Relaxed structures: I-42d MgGeAs2(110) on P-4m2 AlGaAs2(100) [zincblende (110)]

1 cell of MgGeAs2(110) on 2 of AlGaAs2(100), with [1-1-1] along [011]; the film is strained by +2.5% and −4.9% in the plane and +0.4% along its normal. The learned potential PET-MAD placed the film on the substrate, for up to three pairs of terminations. DFT then relaxed up to 6 Å on each side of the interface, with the rest of the substrate held and the rest of the film rigid, and the same atoms of each slab alone.

The interface (12 Al, 46 As, 12 Ga, 11 Ge and 11 Mg atoms), relaxed in r2SCAN+rVV10:
92
Lattice="3.9959 5.6719 0 -3.9959 5.6719 0 0 0 60.48" pbc="T T F"
As -2.001 4.082 7.35
As 1.995 4.082 7.35
Ga -0.003 5.254 8.041
Ga -0.003 10.925 8.041
Al -1.998 2.846 9.481
Al 1.998 2.846 9.481
As -0.002 1.431 9.599
As -0.002 7.103 9.599
As -1.995 4.216 11.553
As 2.001 4.216 11.553
Ga 0.004 5.653 11.597
Ga 0.004 11.325 11.597
As 0 1.421 13.575
Al -1.998 2.836 13.575
Al 1.998 2.836 13.575
As 0 7.093 13.575
Ga 0 0 15.573
As -1.998 4.251 15.573
As 1.998 4.251 15.573
Ga 0 5.672 15.573
As 0 1.421 17.571
Al -1.998 2.836 17.571
Al 1.998 2.836 17.571
As 0 7.093 17.571
Ga 0 0 19.569
As -1.998 4.251 19.569
As 1.998 4.251 19.569
Ga 0 5.672 19.569
As 0 1.421 21.567
Al -1.998 2.836 21.567
Al 1.998 2.836 21.567
As 0 7.093 21.567
Ga 0 0 23.565
As -1.998 4.251 23.565
As 1.998 4.251 23.565
Ga 0 5.672 23.565
Al 1.995 2.833 25.549
As -0.003 7.104 25.536
As -0.004 1.422 25.576
Al -2.001 2.842 25.574
As 1.978 4.255 27.528
Ga 0.002 5.696 27.533
As -1.98 4.248 27.588
Ga -0.003 11.323 27.569
As -0.021 7.086 29.502
Al -1.938 8.525 29.519
As 0.01 1.436 29.581
Al 1.931 8.48 29.58
As 2.035 4.176 31.529
As -2.065 4.217 31.636
Ge 3.91 5.626 31.557
Mg 0.04 5.723 31.651
As -0.058 1.37 33.543
Mg 1.979 2.913 33.733
Ge 1.993 8.468 33.661
As 0.036 7.072 33.846
As -1.941 4.206 35.658
Mg -0.005 0.062 35.791
Ge -0.019 5.664 35.819
As 1.916 4.24 35.943
As -0.092 7.059 37.805
Ge 1.98 2.835 37.919
Mg -2.018 2.887 37.919
As 0.054 1.39 38.03
As 2.057 4.224 39.915
Mg -0.015 5.722 40.028
Ge 3.982 5.672 40.026
As -2.087 4.223 40.142
As -0.092 1.387 42.025
Mg 1.978 2.888 42.138
Ge 1.98 8.507 42.139
As 0.054 7.062 42.25
As -1.939 4.224 44.135
Mg -0.015 0.05 44.248
Ge -0.014 5.672 44.246
As 1.909 4.223 44.361
As -0.092 7.059 46.245
Ge 1.98 2.835 46.359
Mg -2.018 2.887 46.358
As 0.054 1.39 46.47
As 2.071 4.208 48.393
Ge -3.984 5.66 48.451
Mg -0.02 5.714 48.454
As -2.076 4.187 48.588
As -0.061 1.417 50.413
Ge 1.947 8.451 50.599
Mg 1.975 2.96 50.724
As -0.012 7.03 50.711
Ge 0.158 5.168 52.223
Mg 0.004 11.058 52.325
As -1.847 3.953 52.726
As 1.959 4.094 53.131

The strained slab of I-42d MgGeAs2(110) alone (22 As, 11 Ge and 11 Mg atoms), relaxed in r2SCAN+rVV10:
44
Lattice="3.9959 5.6719 0 -3.9959 5.6719 0 0 0 35.84" pbc="T T F"
As 2.02 4.082 6.914
As -2.187 3.947 7.34
Mg -0.036 5.384 7.722
Ge -0.195 10.856 7.825
As -0.015 1.373 9.331
Mg 2.019 2.976 9.339
Ge 2.012 8.461 9.464
As 0.037 7.076 9.644
As -1.945 4.187 11.471
Mg -0.004 0.047 11.597
Ge -0.035 5.655 11.613
As 1.898 4.207 11.669
As -0.092 7.059 13.586
Ge 1.98 2.835 13.7
Mg -2.018 2.887 13.7
As 0.054 1.39 13.811
As 2.057 4.224 15.696
Mg -0.015 5.722 15.809
Ge 3.982 5.672 15.808
As -2.087 4.223 15.922
As -0.092 1.387 17.806
Mg 1.978 2.888 17.919
Ge 1.98 8.507 17.92
As 0.054 7.062 18.031
As -1.939 4.224 19.916
Mg -0.015 0.05 20.029
Ge -0.014 5.672 20.027
As 1.909 4.223 20.142
As -0.092 7.059 22.026
Ge 1.98 2.835 22.14
Mg -2.018 2.887 22.139
As 0.054 1.39 22.251
As 2.071 4.208 24.174
Ge -3.984 5.66 24.232
Mg -0.02 5.714 24.235
As -2.076 4.187 24.369
As -0.061 1.417 26.194
Ge 1.947 8.451 26.38
Mg 1.975 2.96 26.505
As -0.012 7.03 26.492
Ge 0.158 5.168 28.004
Mg 0.004 11.058 28.106
As -1.847 3.953 28.507
As 1.959 4.094 28.912

The interface (12 Al, 46 As, 12 Ga, 11 Ge and 11 Mg atoms), relaxed in r2SCAN+rVV10:
92
Lattice="3.9959 5.6719 0 -3.9959 5.6719 0 0 0 60.48" pbc="T T F"
As -0.009 1.241 7.349
As -0.009 6.913 7.349
Al -2.006 8.099 8.006
Al 1.989 8.099 8.006
Ga 0 0.022 9.496
Ga 0 5.694 9.496
As -1.999 4.26 9.588
As 1.997 4.26 9.588
As -0.003 1.404 11.563
As -0.003 7.076 11.563
Al -2 8.499 11.588
Al 1.996 8.499 11.588
Ga 0 0 13.574
As -1.998 4.251 13.574
As 1.998 4.251 13.574
Ga 0 5.672 13.574
As 0 1.421 15.572
Al -1.998 2.836 15.572
Al 1.998 2.836 15.572
As 0 7.093 15.572
Ga 0 0 17.57
As -1.998 4.251 17.57
As 1.998 4.251 17.57
Ga 0 5.672 17.57
As 0 1.421 19.567
Al -1.998 2.836 19.567
Al 1.998 2.836 19.567
As 0 7.093 19.567
Ga 0 0 21.565
As -1.998 4.251 21.565
As 1.998 4.251 21.565
Ga 0 5.672 21.565
As 0 1.421 23.563
Al -1.998 2.836 23.563
Al 1.998 2.836 23.563
As 0 7.093 23.563
As -1.998 4.257 25.541
As 2.001 4.25 25.577
Ga -3.992 5.671 25.551
Ga -0.001 5.676 25.574
As -0.016 1.427 27.531
Al -1.995 2.857 27.539
As 0.017 7.09 27.591
Al -1.998 8.488 27.572
As -2.02 4.232 29.517
Ga -3.927 5.695 29.526
As 2.019 4.272 29.582
Ga -0.068 5.639 29.584
As 0.048 1.35 31.539
Ge 1.929 2.792 31.558
As -0.047 7.052 31.637
Mg -1.945 2.893 31.67
As 1.948 4.203 33.548
Mg -0.009 0.074 33.74
Ge 0 5.63 33.661
As -1.954 4.229 33.863
As 0.077 7.037 35.659
Mg 2.011 2.896 35.797
Ge 1.999 8.494 35.831
As -0.063 1.395 35.952
As -2.074 4.218 37.813
Mg -0.004 5.718 37.926
Ge -0.002 11.338 37.926
As 2.068 4.221 38.038
As 0.075 1.383 39.923
Mg -1.997 2.881 40.036
Ge -1.996 8.503 40.034
As -0.073 7.054 40.149
As 1.921 4.218 42.032
Mg -0.004 0.046 42.146
Ge -0.002 5.666 42.146
As -1.928 4.221 42.258
As 0.075 7.055 44.143
Mg 1.999 2.881 44.256
Ge 2 8.503 44.254
As -0.073 1.382 44.369
As -2.074 4.218 46.252
Mg -0.004 5.718 46.366
Ge -0.002 11.338 46.366
As 2.068 4.221 46.478
As 0.089 1.367 48.4
Mg -2.002 2.873 48.461
Ge -1.97 8.491 48.458
As -0.063 7.018 48.595
As 1.953 4.248 50.42
Ge -0.035 5.61 50.607
Mg -0.007 0.119 50.731
As -1.994 4.189 50.718
Ge 2.172 7.999 52.23
Mg -1.978 8.217 52.332
As 0.167 6.784 52.734
As -0.023 1.253 53.138
